Relaxed structures from a DFT study of Mn on Ga's site at the Ga core of the 30° Shockley partial in GaAs (F-43m)

They can include metastable forms and reference structures, such as a clean host or a free molecule. Learned potentials proposed many of the starting structures, and made any amorphous part.

The defect in the dipole's cell (As288Ga287Mn, charge +2, net moment 4 μB), relaxed in r2SCAN:
576
Lattice="21.4436 -19.6645 0.9696 20.3312 19.6645 -0.8532 0 0 16.0337" pbc="T T T"
As 12.492 9.402 -0.353
Ga 28.72 10.226 -0.285
As 17.194 6.136 -0.177
Ga 26.448 6.952 -0.182
As 19.485 9.4 -0.165
As 26.422 9.398 -0.2
Ga 14.824 10.215 -0.239
Ga 21.8 10.212 -0.155
As 14.848 12.681 -0.228
Ga 17.182 13.489 -0.15
Ga 24.112 13.481 -0.154
Ga 17.261 3.685 -0.106
Ga 24.206 3.678 -0.065
As 24.148 6.128 -0.133
Ga 19.512 6.947 -0.141
As 21.802 12.667 -0.131
As 17.244 15.949 -0.081
As 24.135 15.934 -0.086
As 21.909 2.856 -0.048
Ga 19.579 16.781 -0.043
As 12.972 -0.455 0.145
As 19.732 -0.41 0.081
As 26.642 -0.422 0.116
Ga 15.218 0.416 0.062
Ga 22.034 0.406 0.072
Ga 19.868 -2.861 0.19
Ga 12.988 -2.914 0.288
Ga 26.846 -2.874 0.276
As 29.284 -6.953 0.42
As 31.618 -3.619 0.433
Ga 10.729 -6.3 0.467
Ga 31.611 -6.103 0.516
As 10.757 -3.892 0.474
As 8.392 -7.006 0.594
Ga 6.099 -2.9 0.715
Ga 33.968 -2.831 0.797
As 6.136 -0.426 0.852
Ga 3.899 0.445 0.951
As 41.201 -0.417 1.066
As 34.101 -0.344 1.054
Ga 38.915 0.43 1.107
As 4.221 2.886 1.194
Ga 6.584 3.685 1.265
As 6.636 6.142 1.371
Ga 34.512 3.782 1.464
As 34.531 6.215 1.516
Ga 8.982 6.922 1.563
Ga 11.326 10.238 1.627
As 11.429 2.809 1.686
As 32.195 3.061 1.704
As 13.689 6.129 1.729
Ga 29.886 7.035 1.704
As 29.885 9.463 1.71
As 9.58 -0.62 1.761
Ga 13.745 3.673 1.805
As 27.611 6.152 1.82
Ga 16.015 6.947 1.81
As 15.998 9.405 1.779
As 22.957 9.395 1.848
Ga 18.322 10.216 1.835
Ga 25.265 10.21 1.813
As 25.259 12.659 1.834
As 18.434 2.861 1.925
As 25.369 2.863 1.95
Ga 20.743 3.677 1.943
Ga 27.654 3.702 1.883
As 20.677 6.129 1.875
Ga 22.987 6.944 1.87
As 18.337 12.674 1.857
Ga 20.657 13.49 1.882
Ga 23.026 16.777 1.945
As 20.707 15.947 1.953
As 16.285 -0.411 2.123
As 23.197 -0.42 2.096
As 30.032 -0.424 2.107
Ga 11.765 0.396 2.078
Ga 18.584 0.414 2.087
Ga 25.478 0.413 2.089
As 18.736 -16.777 2.175
Ga 21.054 -15.947 2.155
As 21.11 -13.494 2.241
As 21.039 -3.682 2.206
Ga 16.412 -2.862 2.223
Ga 23.349 -2.871 2.219
Ga 32.16 0.693 2.176
Ga 23.432 -12.679 2.257
Ga 16.508 -12.648 2.296
As 16.505 -10.204 2.328
As 23.45 -10.223 2.291
Ga 18.816 -9.394 2.287
Ga 25.775 -9.417 2.34
As 25.764 -6.958 2.321
As 18.789 -6.944 2.276
Ga 21.1 -6.134 2.266
As 14.118 -3.697 2.308
As 28.047 -3.685 2.319
Ga 14.157 -6.147 2.351
Ga 28.089 -6.148 2.397
Ga 9.555 -3.007 2.405
Ga 30.375 -2.864 2.379
As 30.447 -10.266 2.494
Ga 11.873 -9.421 2.467
As 11.861 -6.984 2.495
As 32.787 -6.948 2.549
Ga 7.232 -6.199 2.614
Ga 35.124 -6.152 2.729
As 7.249 -3.756 2.665
Ga 7.489 0.414 2.743
As 35.175 -3.68 2.785
Ga 37.534 -2.887 2.893
As 2.827 -0.423 2.958
Ga 0.547 0.428 3
As 37.739 -0.423 3.074
Ga 35.474 0.446 3.078
As 7.796 2.826 3.259
As 35.628 2.897 3.418
Ga 33.381 7.009 3.546
Ga 10.171 3.583 3.612
As 10.163 6.068 3.6
Ga 31.043 3.875 3.714
As 31.049 6.282 3.696
Ga 12.492 6.924 3.707
As 12.493 9.4 3.657
Ga 28.727 10.242 3.733
As 17.189 6.129 3.832
Ga 26.451 6.962 3.827
As 19.486 9.4 3.844
As 26.427 9.41 3.811
Ga 14.822 10.218 3.767
As 14.843 12.686 3.777
As 14.929 2.856 3.854
As 28.819 2.885 3.886
Ga 17.254 3.675 3.908
Ga 24.212 3.684 3.946
As 24.152 6.134 3.879
Ga 19.509 6.945 3.869
Ga 21.803 10.215 3.855
As 21.812 12.672 3.877
Ga 17.176 13.49 3.859
Ga 24.127 13.491 3.855
As 24.177 15.949 3.921
As 17.23 15.95 3.929
As 21.916 2.859 3.963
Ga 19.563 16.778 3.967
As 19.767 -0.413 4.091
As 26.626 -0.423 4.121
Ga 15.062 0.413 4.096
Ga 22.057 0.41 4.091
Ga 28.888 0.423 4.096
As 22.189 -16.778 4.152
Ga 17.604 -15.938 4.197
Ga 24.52 -15.949 4.174
As 17.579 -3.684 4.225
As 24.53 -3.69 4.245
Ga 19.88 -2.864 4.202
As 12.736 -0.432 4.2
As 17.645 -13.486 4.282
As 24.585 -13.495 4.265
Ga 19.96 -12.669 4.253
Ga 26.918 -12.688 4.334
As 19.968 -10.216 4.288
Ga 15.352 -9.399 4.345
Ga 22.286 -9.404 4.292
As 15.328 -6.954 4.339
As 22.266 -6.95 4.279
Ga 17.633 -6.134 4.282
Ga 24.586 -6.145 4.31
Ga 12.941 -2.88 4.301
Ga 26.844 -2.873 4.289
As 13.05 -10.227 4.432
As 26.948 -10.226 4.358
As 29.291 -6.946 4.426
As 31.645 -3.614 4.438
Ga 29.282 -9.421 4.471
Ga 10.669 -6.132 4.487
Ga 31.621 -6.104 4.52
As 10.636 -3.655 4.499
As 8.38 -6.981 4.609
Ga 6.168 -2.903 4.719
Ga 34.017 -2.879 4.794
As 6.408 -0.439 4.813
Ga 4.082 0.418 4.927
As 34.342 -0.423 5.09
As 41.143 -0.42 5.084
Ga 38.865 0.433 5.125
Ga 32.198 0.67 5.069
As 4.249 2.874 5.193
Ga 6.599 3.676 5.259
As 6.646 6.137 5.368
Ga 34.527 3.787 5.45
As 34.538 6.216 5.528
Ga 8.986 6.923 5.564
Ga 11.326 10.24 5.635
As 11.387 2.786 5.718
As 32.229 3.018 5.65
As 13.677 6.113 5.742
Ga 29.894 7.021 5.728
As 29.889 9.452 5.724
Ga 13.725 3.65 5.824
As 27.613 6.153 5.829
Ga 16.007 6.938 5.818
As 15.993 9.399 5.784
Ga 18.319 10.213 5.842
Ga 25.262 10.205 5.825
As 18.44 2.862 5.932
Ga 27.655 3.705 5.878
As 20.678 6.13 5.883
Ga 22.987 6.944 5.88
As 22.955 9.394 5.858
As 18.336 12.673 5.862
As 25.253 12.652 5.85
Ga 20.658 13.491 5.886
Ga 23.03 16.784 5.94
As 25.374 2.861 5.961
Ga 20.747 3.679 5.952
As 20.711 15.949 5.953
As 16.306 -0.417 6.074
As 23.212 -0.417 6.121
As 30.211 -0.371 6.061
Ga 18.596 0.414 6.066
Ga 25.502 0.412 6.118
As 18.725 -16.775 6.186
Ga 21.046 -15.944 6.165
As 21.106 -13.491 6.249
As 21.045 -3.68 6.221
Ga 16.412 -2.868 6.217
Ga 23.356 -2.868 6.232
Ga 23.428 -12.671 6.267
Ga 16.515 -12.648 6.303
As 16.507 -10.203 6.341
As 23.451 -10.216 6.299
Ga 18.818 -9.393 6.299
As 18.79 -6.943 6.29
As 25.774 -6.948 6.329
Ga 14.162 -6.154 6.345
Ga 21.103 -6.132 6.278
As 14.12 -3.704 6.286
As 28.07 -3.669 6.322
Ga 11.628 0.385 6.274
Ga 11.876 -9.432 6.437
Ga 25.778 -9.409 6.35
As 11.864 -6.995 6.434
Ga 28.101 -6.136 6.404
Ga 30.395 -2.827 6.365
As 30.448 -10.265 6.5
As 32.788 -6.946 6.559
Ga 7.225 -6.21 6.641
Ga 9.522 -3.005 6.624
Ga 35.128 -6.163 6.747
As 7.223 -3.771 6.715
As 35.181 -3.695 6.813
Ga 37.534 -2.885 6.913
As 2.855 -0.413 6.9
Ga 7.348 0.434 6.942
Ga 0.565 0.429 6.963
As 37.72 -0.419 7.118
Ga 35.458 0.481 7.148
As 9.515 -0.613 7.253
As 7.759 2.853 7.287
As 35.619 2.919 7.432
Ga 10.149 3.602 7.634
As 10.154 6.08 7.611
Ga 33.382 7.019 7.556
Ga 31.064 3.769 7.701
As 31.078 6.206 7.696
Ga 12.487 6.929 7.716
As 12.491 9.403 7.666
Ga 28.723 10.22 7.746
As 17.193 6.138 7.84
Ga 26.45 6.949 7.84
As 26.423 9.396 7.821
Ga 14.825 10.212 7.777
As 14.849 12.677 7.789
As 14.95 2.854 7.861
As 28.816 2.896 7.895
Ga 17.26 3.687 7.912
As 24.15 6.128 7.889
Ga 19.511 6.949 7.877
As 19.483 9.402 7.853
Ga 21.798 10.214 7.863
As 21.799 12.668 7.887
Ga 17.181 13.491 7.867
Ga 24.11 13.482 7.865
As 24.133 15.935 7.932
As 17.244 15.951 7.938
As 21.916 2.856 7.973
Ga 24.215 3.678 7.958
Ga 19.579 16.783 7.974
As 19.739 -0.409 8.106
As 26.731 -0.415 8.116
Ga 15.215 0.416 8.081
Ga 22.044 0.406 8.106
Ga 29.014 0.462 8.061
As 22.192 -16.778 8.153
Ga 24.525 -15.952 8.172
Ga 17.605 -15.935 8.212
As 17.565 -3.678 8.234
Ga 19.87 -2.86 8.21
As 12.969 -0.455 8.163
As 17.647 -13.484 8.293
As 24.588 -13.497 8.264
Ga 19.962 -12.667 8.264
Ga 26.923 -12.697 8.336
As 19.973 -10.214 8.297
Ga 22.291 -9.4 8.301
As 22.276 -6.945 8.287
Ga 17.623 -6.13 8.292
Ga 24.596 -6.137 8.318
As 24.55 -3.68 8.253
Ga 12.987 -2.915 8.306
Ga 26.873 -2.869 8.298
As 13.031 -10.203 8.441
As 26.949 -10.232 8.364
Ga 15.343 -9.397 8.354
As 15.315 -6.949 8.35
As 29.29 -6.946 8.435
As 31.634 -3.61 8.443
Ga 29.282 -9.423 8.478
Ga 10.728 -6.301 8.486
Ga 31.619 -6.102 8.53
As 10.756 -3.894 8.492
As 8.392 -7.01 8.618
Ga 6.097 -2.898 8.733
Ga 34 -2.89 8.814
As 6.134 -0.425 8.87
Ga 3.896 0.446 8.969
As 34.288 -0.422 9.117
As 41.201 -0.416 9.086
Ga 38.914 0.432 9.131
As 4.22 2.886 9.211
Ga 6.583 3.686 9.281
As 6.635 6.143 9.387
Ga 34.546 3.789 9.485
As 34.538 6.218 9.537
Ga 8.981 6.922 9.58
Ga 11.323 10.241 9.645
Ga 32.237 0.656 9.683
As 11.428 2.809 9.703
As 32.235 3.04 9.722
As 13.688 6.13 9.746
Ga 29.916 6.982 9.731
As 29.897 9.424 9.727
As 9.578 -0.62 9.778
Ga 13.743 3.674 9.822
As 27.623 6.145 9.838
Ga 16.014 6.949 9.828
As 15.995 9.406 9.798
Ga 25.264 10.209 9.831
As 18.435 2.862 9.941
Ga 27.667 3.698 9.914
As 20.677 6.13 9.891
Ga 22.986 6.945 9.888
As 22.956 9.396 9.865
Ga 18.32 10.217 9.852
As 18.333 12.675 9.875
As 25.259 12.658 9.851
Ga 20.654 13.492 9.9
As 25.386 2.856 9.968
Ga 20.744 3.679 9.96
As 20.704 15.948 9.972
Ga 23.023 16.778 9.963
As 16.283 -0.412 10.14
As 23.252 -0.414 10.112
As 30.153 -0.407 10.148
Ga 11.763 0.396 10.095
Ga 18.581 0.414 10.104
Ga 25.559 0.407 10.113
As 18.73 -16.774 10.198
Ga 21.05 -15.946 10.173
As 21.05 -3.677 10.221
Ga 16.411 -2.863 10.239
Ga 23.362 -2.866 10.235
As 21.11 -13.492 10.258
Ga 23.432 -12.677 10.274
Ga 16.516 -12.647 10.315
As 16.508 -10.203 10.345
As 23.453 -10.22 10.308
Ga 18.819 -9.392 10.304
As 25.773 -6.951 10.337
As 18.794 -6.942 10.292
Ga 21.106 -6.129 10.282
As 14.118 -3.7 10.324
As 28.074 -3.674 10.34
Ga 25.778 -9.411 10.357
Ga 14.157 -6.152 10.367
Ga 28.1 -6.139 10.416
Ga 9.553 -3.008 10.422
Ga 30.414 -2.869 10.411
As 30.445 -10.265 10.511
Ga 11.875 -9.431 10.482
As 11.861 -6.992 10.51
As 32.783 -6.944 10.571
Ga 7.231 -6.198 10.632
As 7.248 -3.755 10.683
Ga 35.127 -6.17 10.753
As 35.182 -3.708 10.818
Ga 7.488 0.415 10.759
Ga 37.53 -2.886 10.914
As 2.824 -0.422 10.977
Ga 0.543 0.428 11.022
As 37.739 -0.42 11.103
Ga 35.486 0.475 11.171
As 7.796 2.827 11.275
As 35.618 2.924 11.47
Ga 10.171 3.584 11.629
As 10.162 6.069 11.617
Ga 33.383 7.001 11.572
As 31.078 6.198 11.722
Ga 12.491 6.926 11.724
As 12.491 9.401 11.674
Ga 28.733 10.229 11.741
Ga 31.074 3.763 11.804
As 17.187 6.13 11.849
Ga 26.456 6.957 11.845
As 26.429 9.405 11.825
Ga 14.821 10.217 11.79
As 14.84 12.683 11.806
As 14.928 2.855 11.87
As 28.823 2.879 11.925
Ga 17.253 3.676 11.923
As 24.156 6.131 11.892
Ga 19.507 6.945 11.886
As 19.484 9.401 11.86
Ga 21.801 10.216 11.871
As 21.811 12.673 11.893
Ga 17.172 13.49 11.878
Ga 24.126 13.492 11.871
As 24.177 15.95 11.937
As 21.92 2.858 11.975
Ga 24.217 3.681 11.961
As 17.225 15.95 11.95
Ga 19.558 16.778 11.987
As 19.776 -0.412 12.1
As 26.731 -0.414 12.148
Ga 15.059 0.412 12.111
Ga 22.07 0.409 12.093
As 22.185 -16.778 12.17
Ga 17.599 -15.933 12.225
Ga 24.517 -15.949 12.19
As 17.58 -3.684 12.24
Ga 19.882 -2.863 12.215
As 12.734 -0.434 12.217
Ga 29.028 0.445 12.185
As 17.648 -13.481 12.304
As 24.584 -13.496 12.281
Ga 19.962 -12.666 12.271
As 19.971 -10.212 12.306
Ga 22.288 -9.4 12.308
As 22.271 -6.946 12.295
Ga 17.633 -6.134 12.298
Ga 24.592 -6.139 12.326
As 24.542 -3.683 12.259
Ga 12.94 -2.881 12.316
Ga 26.861 -2.87 12.31
Ga 26.917 -12.688 12.35
As 13.048 -10.233 12.449
As 26.947 -10.227 12.375
Ga 15.352 -9.403 12.363
As 15.329 -6.957 12.355
As 29.291 -6.946 12.446
Ga 29.281 -9.42 12.488
Ga 10.669 -6.135 12.501
Ga 31.617 -6.088 12.544
As 10.636 -3.658 12.514
As 31.652 -3.602 12.483
As 8.383 -6.99 12.621
Ga 6.167 -2.901 12.735
Ga 34.041 -2.843 12.817
As 6.408 -0.437 12.83
Ga 4.083 0.419 12.944
As 34.219 -0.399 13.043
As 41.141 -0.421 13.109
Ga 38.86 0.428 13.152
As 4.248 2.875 13.209
Ga 6.598 3.676 13.275
As 6.645 6.137 13.384
Ga 34.49 3.817 13.514
As 34.543 6.24 13.559
Ga 8.986 6.923 13.581
As 11.387 2.786 13.734
Ga 29.904 7.004 13.732
As 29.892 9.44 13.73
Ga 11.324 10.242 13.652
As 32.246 2.952 13.756
Ga 13.725 3.649 13.84
As 13.677 6.113 13.758
As 27.616 6.15 13.844
Ga 16.007 6.938 13.836
As 15.994 9.398 13.804
Ga 25.263 10.205 13.838
As 18.439 2.861 13.946
Ga 27.654 3.702 13.921
As 20.678 6.129 13.897
Ga 22.987 6.943 13.893
As 22.956 9.393 13.872
Ga 18.319 10.213 13.859
As 18.336 12.671 13.879
As 25.254 12.652 13.864
Ga 20.658 13.49 13.903
As 25.372 2.857 13.975
Ga 20.746 3.678 13.964
As 20.711 15.947 13.97
Ga 23.03 16.783 13.957
As 16.306 -0.417 14.086
As 23.215 -0.418 14.122
Ga 18.597 0.413 14.074
Ga 25.509 0.407 14.11
As 18.724 -16.778 14.208
Ga 21.043 -15.946 14.184
As 21.044 -3.679 14.234
Ga 16.412 -2.868 14.231
Ga 23.355 -2.869 14.243
As 30.214 -0.389 14.212
As 21.104 -13.493 14.268
Ga 23.425 -12.674 14.284
Ga 16.518 -12.637 14.326
As 23.447 -10.22 14.316
Ga 18.82 -9.388 14.316
As 25.764 -6.958 14.347
As 18.792 -6.939 14.306
Ga 21.104 -6.131 14.293
As 14.12 -3.704 14.301
As 28.051 -3.692 14.345
Ga 11.629 0.385 14.291
As 16.51 -10.195 14.36
Ga 25.773 -9.415 14.367
As 11.864 -6.995 14.449
Ga 14.162 -6.154 14.36
Ga 28.089 -6.15 14.423
Ga 30.361 -2.83 14.409
As 30.447 -10.266 14.517
Ga 11.875 -9.432 14.453
Mn 32.477 0.582 14.498
As 32.783 -6.945 14.578
Ga 7.226 -6.21 14.65
Ga 9.523 -3.006 14.639
As 7.224 -3.772 14.728
Ga 35.118 -6.151 14.771
As 35.164 -3.683 14.845
Ga 37.518 -2.89 14.933
As 2.858 -0.414 14.917
Ga 0.57 0.428 14.981
Ga 7.35 0.435 14.959
As 37.7 -0.424 15.147
Ga 35.436 0.464 15.083
As 9.517 -0.613 15.269
As 7.759 2.853 15.303
As 35.622 2.911 15.455
As 10.154 6.08 15.628
Ga 33.369 7.035 15.579
Ga 10.15 3.602 15.651
Ga 31.061 3.816 15.704
As 31.059 6.244 15.734
Ga 12.488 6.928 15.733
As 14.95 2.853 15.877
As 28.817 2.886 15.921
Ga 28.91 0.43 16.074
As 22.194 -16.779 16.169
Ga 24.526 -15.953 16.189
Ga 17.6 -15.935 16.231
As 17.647 -13.483 16.312
As 24.587 -13.499 16.281
Ga 19.96 -12.668 16.282
As 19.971 -10.216 16.315
Ga 22.287 -9.404 16.319
As 22.268 -6.951 16.304
Ga 17.623 -6.128 16.308
Ga 24.586 -6.145 16.335
As 17.563 -3.677 16.25
As 24.531 -3.69 16.27
Ga 26.922 -12.699 16.353
As 26.947 -10.236 16.381
Ga 15.342 -9.391 16.372
As 15.315 -6.944 16.367
As 13.029 -10.191 16.462
Ga 29.279 -9.427 16.496
